Relaxed structures: In0.1875Al0.125Ga0.6875As0.75P0.25/GaAs on GaAs(001)

Each layer is strained to the substrate's lattice, and an alloy is one quasirandom cell.

A superlattice of the two layers (Al3As41Ga41In4P7), relaxed in r2SCAN:
96
Lattice="7.9917 0 0 0 7.9917 0 0 0 34.0771" pbc="T T T"
Ga 0.042 3.996 0.75
Ga 3.951 4.007 0.736
In 0.032 7.989 0.753
Ga 3.946 7.976 0.776
P 2.01 4.008 2.11
As 5.979 4.009 2.136
P 2.079 7.97 2.221
As 5.902 7.974 2.239
Ga 2.033 2.021 3.448
Ga 1.999 5.958 3.527
Ga 5.957 2.02 3.57
Al 6.013 5.967 3.62
As 0.043 2.08 4.855
P 0.032 5.908 4.891
As 3.947 2.003 4.97
As 3.977 5.993 5.004
Al 0.037 4.021 6.325
Ga 3.923 0.017 6.43
Ga 3.964 3.984 6.383
In 0.069 7.97 6.383
As 5.999 3.914 7.712
As 5.907 0.09 7.836
As 2.002 4.003 7.816
P 2.086 7.986 7.925
Ga 2.031 1.987 9.236
Ga 5.958 2.043 9.282
Ga 2.047 6.006 9.252
In 5.959 5.957 9.303
As 0.019 2.082 10.621
As 0.122 5.909 10.716
As 3.971 2.013 10.755
As 3.886 5.99 10.845
In 0.052 0.027 12.19
Ga 3.93 0.018 12.222
Ga 0.083 3.97 12.169
Ga 3.924 3.985 12.228
As 6.016 4.004 13.549
P 1.986 3.978 13.61
P 2.078 0.013 13.686
As 5.908 7.986 13.653
Ga 2.013 2.011 14.968
Ga 5.983 2.025 14.994
Ga 1.977 5.976 14.967
Al 6.033 5.971 15.023
As 0.009 1.999 16.375
As 3.991 2.023 16.407
P 0.02 5.993 16.354
As 3.991 5.967 16.384
Ga 0.01 4.046 17.744
Ga 0.009 7.942 17.741
Ga 3.988 4.003 17.825
Ga 3.991 7.984 17.778
As 1.979 4.006 19.205
As 6.014 4.008 19.189
As 1.99 7.981 19.187
As 6.005 7.978 19.174
Ga 1.985 1.994 20.599
Ga 6.009 1.994 20.589
Ga 1.995 5.997 20.62
Ga 5.998 5.995 20.613
As 3.999 1.997 22.002
As 7.99 1.995 22.027
As 3.998 5.994 22.026
As 7.99 5.996 22.034
Ga 3.997 0.005 23.435
Ga 7.991 0.001 23.444
Ga -0.001 3.994 23.443
Ga 3.996 3.991 23.435
As 1.998 0.002 24.855
As 5.994 0.002 24.855
As 1.999 3.993 24.859
As 5.992 3.994 24.858
Ga 1.995 1.995 26.277
Ga 5.995 1.995 26.274
Ga 1.996 5.996 26.275
Ga 5.994 5.996 26.271
As 3.997 1.988 27.685
As 7.988 1.996 27.698
As 3.997 6.003 27.685
As 7.987 5.994 27.699
Ga 3.998 0 29.119
Ga 7.986 0.001 29.123
Ga 3.997 3.995 29.079
Ga 7.986 3.994 29.119
As 1.997 0.001 30.535
As 2.019 3.993 30.501
As 5.966 3.992 30.52
As 5.99 0.002 30.554
Ga 2.015 2.012 31.937
Ga 2.01 5.977 31.929
Ga 5.964 2.013 31.966
Ga 5.97 5.977 31.954
As 0.008 2.089 33.318
As 0.006 5.9 33.311
As 3.973 1.988 33.416
As 3.977 6 33.391
